Relaxed structures from a DFT study of interstitial N at the coincidence interface of Al3Sc(111) with Ti-terminated TiN(111)

They can include metastable forms and reference structures, such as a clean host or a free molecule. Learned potentials proposed many of the starting structures, and made any amorphous part.

A slab (Al54N37Sc18Ti48, net moment 5.3 μB), relaxed in r2SCAN with the first 36 atoms held:
157
Lattice="8.6688 5.0049 0 -8.6688 5.0049 0 0 0 34.71" pbc="T T F"
N -1.446 0.846 12.681
N 1.444 0.838 12.676
N -2.883 3.336 12.681
N -0.008 3.336 12.681
N 2.896 3.336 12.681
N 5.771 3.336 12.681
N -1.446 5.843 12.676
N 4.333 5.843 12.676
N -4.336 5.851 12.681
N 1.444 5.851 12.681
N 0.006 8.341 12.681
N 2.881 8.341 12.681
Ti 0.006 0.007 13.844
Ti 1.444 2.498 13.844
Ti -5.787 5.012 13.844
Ti -2.884 5.012 13.844
Ti -0.008 5.012 13.844
Ti 2.895 5.012 13.844
Ti 5.772 5.012 13.844
Ti -1.446 7.503 13.844
Ti 4.333 7.503 13.844
Ti -1.446 2.506 13.908
Ti 4.334 2.506 13.908
Ti 1.444 7.511 13.908
Al 0.046 1.645 16.14
Al 2.842 1.645 16.14
Al -7.225 4.228 16.14
Al -1.446 4.228 16.14
Al 4.334 4.228 16.14
Al -2.844 6.65 16.14
Al -0.048 6.65 16.14
Al 5.732 6.65 16.14
Al 2.935 6.65 16.14
Sc -4.336 4.174 16.332
Sc 1.444 4.174 16.332
Sc 7.223 4.174 16.332
N 2.889 3.339 5.35
Ti 1.496 2.535 6.403
Ti 4.283 2.535 6.406
Ti 2.889 4.947 6.404
Ti 0.012 0.017 6.511
Ti -1.426 2.507 6.513
Ti -5.78 4.99 6.519
Ti -2.902 5.022 6.511
Ti -0.015 5.016 6.518
Ti 5.794 5.016 6.519
Ti -1.464 7.512 6.512
Ti 1.452 7.492 6.513
Ti 4.327 7.492 6.511
N -2.889 1.674 7.667
N -0.008 1.668 7.662
N 2.889 1.673 7.654
N -7.226 4.171 7.667
N -4.334 4.171 7.667
N -1.448 4.174 7.667
N 1.445 4.173 7.654
N 4.332 4.173 7.654
N 7.226 4.174 7.666
N -2.884 6.673 7.662
N -0.002 6.678 7.666
N 2.889 6.684 7.662
Ti 1.433 0.841 8.891
Ti -2.891 3.34 8.895
Ti -0.003 3.328 8.893
Ti 2.888 3.34 8.88
Ti -5.78 3.35 8.903
Ti -4.323 5.845 8.894
Ti -1.437 5.837 8.901
Ti 1.453 5.85 8.893
Ti 7.214 5.836 8.903
Ti 4.324 5.85 8.891
Ti -2.887 8.333 8.893
Ti -0.001 8.345 8.895
N -0.001 0.003 10.174
N -4.335 2.506 10.174
N -1.445 2.506 10.177
N 1.445 2.507 10.171
N 4.333 2.506 10.173
N -5.779 5.014 10.173
N -2.892 5.008 10.174
N 0.005 5.005 10.173
N 2.888 5.007 10.171
N 5.774 5.005 10.173
N -1.446 7.512 10.174
N 1.444 7.51 10.177
Ti 2.887 1.671 11.446
Ti 1.444 4.175 11.445
Ti 4.333 4.177 11.445
Ti -2.892 1.67 11.451
Ti 0.001 1.672 11.453
Ti -7.225 4.176 11.451
Ti -4.337 4.175 11.452
Ti -1.446 4.177 11.451
Ti 7.222 4.175 11.452
Ti -2.89 6.677 11.453
Ti -0.003 6.676 11.451
Ti 2.89 6.676 11.452
Al 0.016 0.017 18.609
Sc -1.446 2.507 18.591
Al 1.443 2.484 18.608
Sc 4.333 2.507 18.591
Al -5.798 5.021 18.611
Al -2.874 5.022 18.609
Al -0.019 5.021 18.611
Al 2.906 5.022 18.61
Al 5.761 5.021 18.611
Al -1.447 7.489 18.608
Sc 1.443 7.512 18.591
Al 4.332 7.489 18.608
Al -1.448 0.847 20.984
Sc 1.442 0.842 20.964
Al -5.787 3.342 20.985
Al -2.89 3.343 20.985
Al -0.007 3.342 20.985
Al 2.889 3.343 20.985
Al 5.772 3.342 20.985
Sc -1.448 5.847 20.964
Sc 4.331 5.847 20.964
Al -4.337 5.852 20.984
Al 1.442 5.852 20.984
Al 0 8.348 20.985
Al -2.894 1.679 23.346
Al -0.004 1.679 23.347
Al 2.885 1.679 23.346
Al -7.229 4.182 23.348
Al -1.45 4.182 23.348
Al 4.329 4.182 23.348
Al -2.894 6.684 23.347
Al -0.004 6.684 23.346
Al 2.885 6.684 23.347
Sc -4.34 4.183 23.355
Sc 1.439 4.183 23.355
Sc 7.219 4.183 23.355
Al -4.342 2.549 25.749
Sc -1.452 2.518 25.685
Al 1.438 2.549 25.749
Sc 4.326 2.518 25.686
Sc 1.437 7.523 25.686
Al -1.452 7.554 25.749
Al -5.762 5.005 25.751
Al -2.922 5.004 25.752
Al 0.017 5.005 25.751
Al 2.857 5.004 25.752
Al 5.796 5.005 25.751
Al 8.636 5.004 25.752
Sc 1.435 0.854 28.036
Sc -1.454 5.859 28.036
Sc 4.325 5.859 28.035
Al -5.762 3.371 28.204
Al -2.926 3.371 28.2
Al 0.017 3.371 28.204
Al 2.854 3.371 28.2
Al 5.797 3.371 28.204
Al -4.343 5.83 28.204
Al 1.436 5.829 28.204
Al 7.215 5.83 28.203
Al -0.036 8.376 28.199

A slab (Al54N37Sc18Ti48, net moment 7.2 μB), relaxed in r2SCAN with the first 36 atoms held:
157
Lattice="8.6688 5.0049 0 -8.6688 5.0049 0 0 0 34.71" pbc="T T F"
N -1.446 0.846 12.681
N 1.444 0.838 12.676
N -2.883 3.336 12.681
N -0.008 3.336 12.681
N 2.896 3.336 12.681
N 5.771 3.336 12.681
N -1.446 5.843 12.676
N 4.333 5.843 12.676
N -4.336 5.851 12.681
N 1.444 5.851 12.681
N 0.006 8.341 12.681
N 2.881 8.341 12.681
Ti 0.006 0.007 13.844
Ti 1.444 2.498 13.844
Ti -5.787 5.012 13.844
Ti -2.884 5.012 13.844
Ti -0.008 5.012 13.844
Ti 2.895 5.012 13.844
Ti 5.772 5.012 13.844
Ti -1.446 7.503 13.844
Ti 4.333 7.503 13.844
Ti -1.446 2.506 13.908
Ti 4.334 2.506 13.908
Ti 1.444 7.511 13.908
Al 0.046 1.645 16.14
Al 2.842 1.645 16.14
Al -7.225 4.228 16.14
Al -1.446 4.228 16.14
Al 4.334 4.228 16.14
Al -2.844 6.65 16.14
Al -0.048 6.65 16.14
Al 5.732 6.65 16.14
Al 2.935 6.65 16.14
Sc -4.336 4.174 16.332
Sc 1.444 4.174 16.332
Sc 7.223 4.174 16.332
N -5.777 6.672 5.316
Ti 1.511 2.467 6.42
Ti 4.267 2.468 6.422
Ti -5.781 5.084 6.419
Ti -4.334 2.518 6.501
Ti -1.433 2.497 6.503
Ti -2.882 5.002 6.518
Ti 0.012 5.001 6.501
Ti 2.889 5.016 6.517
Ti 5.767 5.001 6.501
Ti 8.662 5.002 6.518
Ti -1.457 7.502 6.5
Ti 1.444 7.523 6.502
N -2.89 1.671 7.654
N 0.002 1.664 7.662
N -7.23 4.179 7.663
N -4.33 4.179 7.661
N -1.437 4.169 7.655
N 1.451 4.176 7.662
N 4.327 4.176 7.662
N 7.215 4.169 7.655
N -2.894 6.669 7.662
N -0.001 6.676 7.653
N 2.889 6.686 7.656
N 2.889 1.671 7.79
Ti 1.423 0.825 8.901
Ti -2.876 3.333 8.892
Ti 0.015 3.331 8.876
Ti 5.763 3.33 8.876
Ti -5.779 3.358 8.876
Ti 2.888 3.365 8.903
Ti -4.314 5.829 8.903
Ti -1.432 5.833 8.889
Ti 7.21 5.832 8.892
Ti 1.446 5.858 8.892
Ti 4.332 5.858 8.889
Ti -0.016 8.338 8.892
N -4.335 2.512 10.173
N -1.442 2.503 10.175
N 1.443 2.508 10.177
N 4.335 2.507 10.179
N -5.779 5.006 10.177
N -2.887 5.005 10.175
N 0.004 5.006 10.173
N 2.888 5.013 10.175
N 5.775 5.005 10.173
N 8.663 5.005 10.175
N -1.45 7.509 10.173
N 1.444 7.515 10.175
Ti 2.887 1.671 11.448
Ti -1.447 4.177 11.449
Ti 2.89 6.675 11.449
Ti -2.892 1.672 11.453
Ti -0.002 1.673 11.452
Ti -7.225 4.173 11.452
Ti -4.336 4.171 11.453
Ti 1.441 4.175 11.453
Ti 4.336 4.177 11.452
Ti 7.224 4.175 11.45
Ti -2.887 6.678 11.452
Ti -0.002 6.676 11.453
Al 0.016 0.017 18.61
Sc -1.446 2.507 18.591
Al 1.443 2.484 18.608
Sc 4.333 2.507 18.591
Al -5.798 5.021 18.611
Al -2.874 5.022 18.609
Al -0.019 5.021 18.611
Al 2.906 5.022 18.61
Al 5.761 5.021 18.611
Al -1.447 7.489 18.608
Sc 1.443 7.512 18.591
Al 4.332 7.489 18.608
Al -1.448 0.847 20.984
Sc 1.441 0.842 20.964
Al -5.787 3.342 20.985
Al -2.89 3.343 20.985
Al -0.007 3.342 20.985
Al 2.889 3.343 20.985
Al 5.772 3.342 20.985
Sc -1.448 5.847 20.964
Sc 4.331 5.847 20.964
Al -4.338 5.852 20.984
Al 1.442 5.852 20.985
Al -0.001 8.348 20.985
Al -2.894 1.679 23.346
Al -0.004 1.679 23.347
Al 2.885 1.679 23.346
Al -7.229 4.182 23.348
Al -1.45 4.182 23.348
Al 4.329 4.182 23.348
Al -2.894 6.684 23.347
Al -0.005 6.684 23.346
Al 2.885 6.684 23.347
Sc -4.34 4.183 23.356
Sc 1.439 4.183 23.356
Sc 7.218 4.183 23.356
Al -4.342 2.549 25.749
Sc -1.453 2.518 25.686
Al 1.437 2.549 25.749
Sc 4.326 2.518 25.686
Sc 1.437 7.523 25.686
Al -1.452 7.554 25.749
Al -5.762 5.005 25.751
Al -2.922 5.004 25.752
Al 0.017 5.005 25.751
Al 2.857 5.004 25.752
Al 5.796 5.005 25.751
Al 8.636 5.004 25.752
Sc 1.435 0.854 28.036
Sc -1.454 5.859 28.036
Sc 4.325 5.859 28.036
Al -5.762 3.371 28.204
Al -2.926 3.371 28.2
Al 0.017 3.371 28.204
Al 2.854 3.371 28.2
Al 5.796 3.371 28.204
Al -4.344 5.83 28.204
Al 1.436 5.829 28.204
Al 7.215 5.83 28.204
Al -0.036 8.376 28.199

A slab (Al54N37Sc18Ti48, net moment 7.5 μB), relaxed in r2SCAN with the first 36 atoms held:
157
Lattice="8.6688 5.0049 0 -8.6688 5.0049 0 0 0 34.71" pbc="T T F"
N -1.446 0.846 12.681
N 1.444 0.838 12.676
N -2.883 3.336 12.681
N -0.008 3.336 12.681
N 2.896 3.336 12.681
N 5.771 3.336 12.681
N -1.446 5.843 12.676
N 4.333 5.843 12.676
N -4.336 5.851 12.681
N 1.444 5.851 12.681
N 0.006 8.341 12.681
N 2.881 8.341 12.681
Ti 0.006 0.007 13.844
Ti 1.444 2.498 13.844
Ti -5.787 5.012 13.844
Ti -2.884 5.012 13.844
Ti -0.008 5.012 13.844
Ti 2.895 5.012 13.844
Ti 5.772 5.012 13.844
Ti -1.446 7.503 13.844
Ti 4.333 7.503 13.844
Ti -1.446 2.506 13.908
Ti 4.334 2.506 13.908
Ti 1.444 7.511 13.908
Al 0.046 1.645 16.14
Al 2.842 1.645 16.14
Al -7.225 4.228 16.14
Al -1.446 4.228 16.14
Al 4.334 4.228 16.14
Al -2.844 6.65 16.14
Al -0.048 6.65 16.14
Al 5.732 6.65 16.14
Al 2.935 6.65 16.14
Sc -4.336 4.174 16.332
Sc 1.444 4.174 16.332
Sc 7.223 4.174 16.332
Ti 0 0.002 6.499
Ti -4.335 2.505 6.499
Ti -1.445 2.505 6.501
Ti 1.445 2.505 6.499
Ti 4.334 2.505 6.501
Ti -5.78 5.007 6.499
Ti -2.89 5.007 6.499
Ti 0 5.007 6.499
Ti 2.889 5.007 6.499
Ti 5.779 5.007 6.499
Ti -1.445 7.51 6.499
Ti 1.445 7.51 6.501
N -2.89 1.672 7.663
N -0.001 1.672 7.663
N 2.889 1.672 7.663
N -7.225 4.174 7.662
N -4.335 4.174 7.662
N -1.445 4.174 7.663
N 1.444 4.174 7.662
N 4.334 4.174 7.663
N 7.223 4.174 7.662
N -2.89 6.676 7.663
N -0.001 6.677 7.663
N 2.889 6.676 7.663
Ti -1.446 0.837 8.893
Ti 1.444 0.837 8.891
Ti -5.78 3.34 8.893
Ti -2.891 3.34 8.894
Ti 0 3.34 8.893
Ti 2.888 3.34 8.893
Ti 5.779 3.34 8.893
Ti -4.335 5.842 8.893
Ti -1.445 5.842 8.891
Ti 1.444 5.842 8.893
Ti 4.334 5.842 8.891
Ti -0.001 8.345 8.894
N -0.002 0.003 10.173
N -4.335 2.507 10.173
N -1.446 2.506 10.175
N 1.444 2.507 10.173
N 4.334 2.506 10.175
N -5.779 5.008 10.173
N -2.891 5.008 10.173
N 0 5.008 10.173
N 2.888 5.008 10.173
N 5.779 5.008 10.173
N -1.446 7.512 10.173
N 1.444 7.511 10.175
Ti -2.892 1.671 11.452
Ti 0 1.671 11.452
Ti 2.887 1.671 11.452
Ti -7.225 4.176 11.452
Ti -4.336 4.175 11.453
Ti -1.446 4.176 11.452
Ti 1.444 4.175 11.453
Ti 4.333 4.176 11.452
Ti 7.223 4.175 11.453
Ti -2.89 6.676 11.452
Ti -0.002 6.676 11.452
Ti 2.89 6.676 11.451
Al 0.015 0.015 18.608
Sc -1.444 2.507 18.591
Al 1.443 2.487 18.609
Sc 4.331 2.507 18.591
Al -5.796 5.019 18.609
Al -2.872 5.021 18.61
Al -0.02 5.024 18.609
Al 2.907 5.025 18.608
Al 5.759 5.02 18.611
Al -1.448 7.49 18.61
Sc 1.444 7.513 18.588
Al 4.334 7.49 18.61
Al -1.447 0.843 20.977
Sc 1.442 0.84 20.959
Al -5.783 3.342 20.982
Al -2.886 3.342 20.982
Al -0.003 3.342 20.983
Al 2.887 3.342 20.982
Al 5.769 3.342 20.982
Al -4.338 5.849 20.977
Sc -1.45 5.847 20.97
Sc 4.334 5.848 20.97
Al 1.443 5.858 20.983
Al -0.004 8.348 20.981
Al -2.884 1.68 23.349
Al -0.004 1.679 23.335
Al 2.886 1.679 23.336
Al -7.228 4.186 23.345
Sc -4.332 4.179 23.349
Sc 7.213 4.18 23.349
Al -0.006 6.694 23.347
Al 2.888 6.693 23.347
Al -1.442 4.182 23.352
Sc 1.44 4.196 23.35
Al 4.323 4.184 23.352
Al -2.903 6.686 23.351
Sc -1.428 2.51 25.711
Al 1.439 2.498 25.654
Sc 4.303 2.51 25.71
Al -4.329 2.56 25.745
Al -5.759 5.005 25.748
Al -2.897 4.999 25.736
Al 5.772 5 25.734
Al 8.634 5.003 25.749
Sc 1.438 7.538 25.683
Al -1.464 7.565 25.745
Al 0.028 5.014 25.763
Al 2.845 5.012 25.763
Sc -1.446 5.892 28.023
Sc 4.318 5.892 28.022
Sc 1.435 0.918 28.126
Al -4.271 5.742 28.105
Al 7.144 5.739 28.106
Al -5.715 3.378 28.216
Al -2.869 3.369 28.225
Al 5.74 3.368 28.229
Al -0.081 8.382 28.213
Al 1.436 5.99 28.258
Al -0.041 3.537 28.36
Al 2.912 3.535 28.355
N 1.436 2.675 28.989

A slab (Al54N37Sc18Ti48, net moment 7.5 μB), relaxed in r2SCAN with the first 36 atoms held:
157
Lattice="8.6688 5.0049 0 -8.6688 5.0049 0 0 0 34.71" pbc="T T F"
N -1.446 0.846 12.681
N 1.444 0.838 12.676
N -2.883 3.336 12.681
N -0.008 3.336 12.681
N 2.896 3.336 12.681
N 5.771 3.336 12.681
N -1.446 5.843 12.676
N 4.333 5.843 12.676
N -4.336 5.851 12.681
N 1.444 5.851 12.681
N 0.006 8.341 12.681
N 2.881 8.341 12.681
Ti 0.006 0.007 13.844
Ti 1.444 2.498 13.844
Ti -5.787 5.012 13.844
Ti -2.884 5.012 13.844
Ti -0.008 5.012 13.844
Ti 2.895 5.012 13.844
Ti 5.772 5.012 13.844
Ti -1.446 7.503 13.844
Ti 4.333 7.503 13.844
Ti -1.446 2.506 13.908
Ti 4.334 2.506 13.908
Ti 1.444 7.511 13.908
Al 0.046 1.645 16.14
Al 2.842 1.645 16.14
Al -7.225 4.228 16.14
Al -1.446 4.228 16.14
Al 4.334 4.228 16.14
Al -2.844 6.65 16.14
Al -0.048 6.65 16.14
Al 5.732 6.65 16.14
Al 2.935 6.65 16.14
Sc -4.336 4.174 16.332
Sc 1.444 4.174 16.332
Sc 7.223 4.174 16.332
Ti 0 0.002 6.5
Ti -4.335 2.505 6.499
Ti -1.445 2.505 6.501
Ti 1.445 2.505 6.499
Ti 4.334 2.505 6.501
Ti -5.779 5.007 6.499
Ti -2.89 5.007 6.5
Ti 0 5.007 6.499
Ti 2.889 5.007 6.499
Ti 5.779 5.007 6.5
Ti -1.445 7.51 6.499
Ti 1.445 7.51 6.501
N -2.89 1.672 7.663
N -0.001 1.672 7.663
N 2.889 1.672 7.663
N -7.225 4.174 7.663
N -4.335 4.174 7.662
N -1.445 4.174 7.663
N 1.444 4.174 7.662
N 4.334 4.174 7.663
N 7.223 4.174 7.662
N -2.89 6.676 7.663
N -0.001 6.677 7.663
N 2.889 6.676 7.663
Ti -1.446 0.837 8.893
Ti 1.444 0.837 8.891
Ti -5.78 3.34 8.893
Ti -2.891 3.34 8.893
Ti 0 3.34 8.893
Ti 2.889 3.34 8.894
Ti 5.779 3.34 8.893
Ti -4.335 5.842 8.893
Ti -1.445 5.842 8.891
Ti 1.444 5.842 8.893
Ti 4.334 5.842 8.891
Ti -0.001 8.345 8.894
N -0.002 0.003 10.173
N -4.335 2.507 10.173
N -1.446 2.506 10.175
N 1.444 2.507 10.173
N 4.334 2.506 10.175
N -5.779 5.008 10.173
N -2.891 5.008 10.173
N 0 5.008 10.173
N 2.888 5.008 10.173
N 5.779 5.008 10.173
N -1.446 7.512 10.173
N 1.444 7.511 10.175
Ti -2.892 1.671 11.452
Ti 0 1.671 11.452
Ti 2.887 1.671 11.452
Ti -7.225 4.176 11.452
Ti -4.335 4.174 11.453
Ti -1.446 4.176 11.452
Ti 1.443 4.175 11.453
Ti 4.333 4.176 11.452
Ti 7.223 4.175 11.453
Ti -2.889 6.676 11.452
Ti -0.002 6.676 11.452
Ti 2.89 6.676 11.452
Al 0.016 0.018 18.608
Sc -1.446 2.507 18.599
Al 1.442 2.485 18.608
Sc 4.333 2.508 18.584
Al -5.798 5.021 18.61
Al -2.873 5.022 18.608
Al -0.02 5.021 18.609
Al 2.905 5.022 18.609
Al 5.76 5.022 18.609
Al -1.447 7.49 18.61
Sc 1.444 7.513 18.586
Al 4.333 7.49 18.608
Sc 1.441 0.843 20.964
Al -1.448 0.85 20.989
Al -5.785 3.344 20.98
Al -2.887 3.341 20.989
Al -0.01 3.341 20.99
Al 2.888 3.344 20.979
Al 5.773 3.345 20.98
Sc -1.448 5.845 20.965
Sc 4.332 5.849 20.964
Al -4.336 5.851 20.979
Al 1.441 5.851 20.98
Al -0.001 8.349 20.98
Al 2.887 1.676 23.342
Al -7.225 4.181 23.341
Al 4.327 4.182 23.342
Al -2.89 6.686 23.342
Al -0.007 6.687 23.34
Al 2.883 6.681 23.341
Al -2.885 1.686 23.354
Al -0.013 1.685 23.354
Sc -4.34 4.183 23.355
Al -1.45 4.173 23.355
Sc 1.44 4.184 23.355
Sc 7.219 4.181 23.355
Al -4.355 2.523 25.742
Al 1.453 2.524 25.738
Sc 4.328 2.516 25.687
Al -2.908 5.027 25.744
Al 0.004 5.031 25.739
Al 5.768 5.005 25.735
Al 8.666 5.004 25.733
Sc 1.44 7.523 25.685
Sc -1.449 2.514 25.799
Al -5.737 4.988 25.75
Al 2.831 4.986 25.754
Al -1.45 7.589 25.76
Sc -7.18 5.824 28.03
Sc 4.273 5.821 28.033
Sc -1.453 5.916 28.037
Al -3.071 3.451 28.086
Al 0.179 3.46 28.078
Al 7.214 5.634 28.069
N -1.441 2.507 28.235
Al -5.787 3.347 28.241
Al 2.888 3.347 28.242
Al -4.339 5.857 28.246
Al 1.436 5.861 28.245
Al -0.003 8.352 28.248
Al 5.764 3.345 28.256

A slab (Al54N37Sc18Ti48, net moment 7.5 μB), relaxed in r2SCAN with the first 36 atoms held:
157
Lattice="8.6688 5.0049 0 -8.6688 5.0049 0 0 0 34.71" pbc="T T F"
N -1.446 0.846 12.681
N 1.444 0.838 12.676
N -2.883 3.336 12.681
N -0.008 3.336 12.681
N 2.896 3.336 12.681
N 5.771 3.336 12.681
N -1.446 5.843 12.676
N 4.333 5.843 12.676
N -4.336 5.851 12.681
N 1.444 5.851 12.681
N 0.006 8.341 12.681
N 2.881 8.341 12.681
Ti 0.006 0.007 13.844
Ti 1.444 2.498 13.844
Ti -5.787 5.012 13.844
Ti -2.884 5.012 13.844
Ti -0.008 5.012 13.844
Ti 2.895 5.012 13.844
Ti 5.772 5.012 13.844
Ti -1.446 7.503 13.844
Ti 4.333 7.503 13.844
Ti -1.446 2.506 13.908
Ti 4.334 2.506 13.908
Ti 1.444 7.511 13.908
Al 0.046 1.645 16.14
Al 2.842 1.645 16.14
Al -7.225 4.228 16.14
Al -1.446 4.228 16.14
Al 4.334 4.228 16.14
Al -2.844 6.65 16.14
Al -0.048 6.65 16.14
Al 5.732 6.65 16.14
Al 2.935 6.65 16.14
Sc -4.336 4.174 16.332
Sc 1.444 4.174 16.332
Sc 7.223 4.174 16.332
Ti 0 0.002 6.499
Ti -4.335 2.505 6.499
Ti -1.445 2.505 6.501
Ti 1.445 2.505 6.499
Ti 4.334 2.505 6.501
Ti -5.78 5.007 6.499
Ti -2.89 5.007 6.499
Ti 0 5.007 6.499
Ti 2.889 5.007 6.499
Ti 5.779 5.007 6.499
Ti -1.445 7.51 6.499
Ti 1.444 7.51 6.501
N -2.89 1.672 7.662
N -0.001 1.672 7.662
N 2.889 1.672 7.662
N -7.225 4.174 7.662
N -4.335 4.174 7.662
N -1.445 4.174 7.662
N 1.444 4.174 7.662
N 4.334 4.174 7.662
N 7.223 4.174 7.662
N -2.89 6.677 7.662
N -0.001 6.677 7.662
N 2.889 6.677 7.662
Ti -1.446 0.837 8.893
Ti 1.444 0.837 8.891
Ti -5.78 3.34 8.893
Ti -2.891 3.34 8.893
Ti 0 3.34 8.893
Ti 2.889 3.34 8.893
Ti 5.779 3.34 8.893
Ti -4.335 5.842 8.893
Ti -1.445 5.842 8.89
Ti 1.444 5.842 8.893
Ti 4.334 5.842 8.891
Ti -0.001 8.345 8.893
N -0.002 0.003 10.173
N -4.335 2.507 10.173
N -1.446 2.506 10.175
N 1.444 2.507 10.173
N 4.334 2.506 10.175
N -5.779 5.008 10.173
N -2.891 5.008 10.173
N 0 5.008 10.173
N 2.888 5.008 10.173
N 5.779 5.008 10.173
N -1.446 7.512 10.173
N 1.444 7.511 10.175
Ti -2.892 1.671 11.452
Ti 0 1.671 11.452
Ti 2.887 1.671 11.451
Ti -7.225 4.176 11.452
Ti -4.335 4.175 11.453
Ti -1.446 4.176 11.451
Ti 1.444 4.175 11.453
Ti 4.333 4.176 11.451
Ti 7.223 4.175 11.453
Ti -2.889 6.676 11.451
Ti -0.002 6.676 11.452
Ti 2.89 6.676 11.451
Al 0.014 0.016 18.609
Sc -1.446 2.507 18.592
Al 1.443 2.484 18.607
Sc 4.332 2.506 18.594
Al -5.797 5.02 18.609
Al -2.873 5.022 18.609
Al -0.019 5.021 18.609
Al 2.906 5.022 18.609
Al 5.761 5.02 18.61
Al -1.447 7.489 18.608
Sc 1.444 7.513 18.592
Al 4.332 7.488 18.607
Al -1.448 0.843 20.981
Sc 1.441 0.841 20.965
Al -5.785 3.343 20.981
Al -2.889 3.344 20.98
Al -0.006 3.342 20.982
Al 2.889 3.34 20.986
Al 5.769 3.34 20.984
Sc -1.449 5.849 20.966
Sc 4.334 5.844 20.966
Al -4.339 5.853 20.985
Al 1.444 5.85 20.98
Al -0.003 8.349 20.981
Al -2.89 1.678 23.34
Sc -4.34 4.18 23.345
Al -1.45 4.186 23.344
Sc 1.438 4.18 23.347
Sc 7.219 4.181 23.343
Al -0.002 6.685 23.341
Al 2.89 6.678 23.345
Al 0.004 1.676 23.358
Al 2.889 1.681 23.352
Al -7.227 4.188 23.359
Al 4.331 4.173 23.354
Al -2.901 6.687 23.356
Al -4.351 2.543 25.716
Sc -1.486 2.539 25.681
Sc 4.339 2.523 25.747
Al -2.939 5.022 25.736
Al 0.008 4.997 25.718
Al 2.865 4.975 25.736
Al 5.818 5.011 25.73
Sc 1.442 7.478 25.682
Al -1.434 7.563 25.732
Al 1.431 2.531 25.751
Al -5.777 5.002 25.756
Al 8.648 5.007 25.768
Sc -1.429 5.879 28
Sc 4.361 5.862 27.994
Sc 1.524 0.9 28.149
Al -0.066 3.387 28.128
Al 2.892 8.294 28.126
Al -1.433 0.861 28.215
Al -2.941 3.408 28.211
Al 5.912 3.431 28.163
Al 1.466 5.792 28.211
Al 0.011 8.367 28.213
Al 2.957 3.483 28.437
Al -4.194 5.853 28.43
N 3.044 1.778 29.059
